Relaxed crystal structures

TaMnGe (Pnma), relaxed in r2SCAN:
{"group": "Pnma", "cell": {"a": 6.414, "b": 3.598, "c": 7.644}, "sites": [["Ta", "4c", 0.0408, 0.25, 0.1733], ["Mn", "4c", 0.1365, 0.25, 0.562], ["Ge", "4c", 0.2581, 0.25, 0.869]]}

WMnB (P-62m), relaxed in r2SCAN:
{"group": "P-62m", "cell": {"a": 5.922, "c": 3.128}, "sites": [["W", "3g", 0.5887, 0, 0.5], ["Mn", "3f", 0.2448, 0, 0], ["B", "2c", "1/3", "2/3", 0], ["B", "1b", 0, 0, 0.5]]}
